Relaxed structures from a DFT study of the gas-phase abstraction MoO2Br2 + SiCl3 → MoO2Br + SiBrCl3

They can include metastable forms and fragments. Learned potentials proposed many of the starting structures.

The products' complex (2 Br, 3 Cl, 1 Mo, 2 O and 1 Si atoms, doublet), relaxed in ωB97X-D3(BJ):
9
pbc="F F F"
Mo -0.842 -1.489 -0.586
Br -2.554 -1.407 -2.342
Br -0.191 0.961 -1.241
O -1.443 -1.445 0.988
O 0.383 -2.597 -0.895
Cl -0.407 1.731 2.095
Si 0.939 1.398 0.661
Cl 2.027 3.038 0.269
Cl 2.088 -0.189 1.05

The reactants' complex (2 Br, 3 Cl, 1 Mo, 2 O and 1 Si atoms, doublet), relaxed in ωB97X-D3(BJ):
9
pbc="F F F"
Mo -0.231 -1.08 -0.751
Br -1.997 0.579 -1.037
Br -1.142 -2.721 -2.269
O 1.287 -0.624 -1.28
O -0.111 -1.751 0.775
Cl -1.006 1.34 2.273
Si 0.383 1.062 0.843
Cl 0.705 2.723 -0.248
Cl 2.112 0.471 1.692
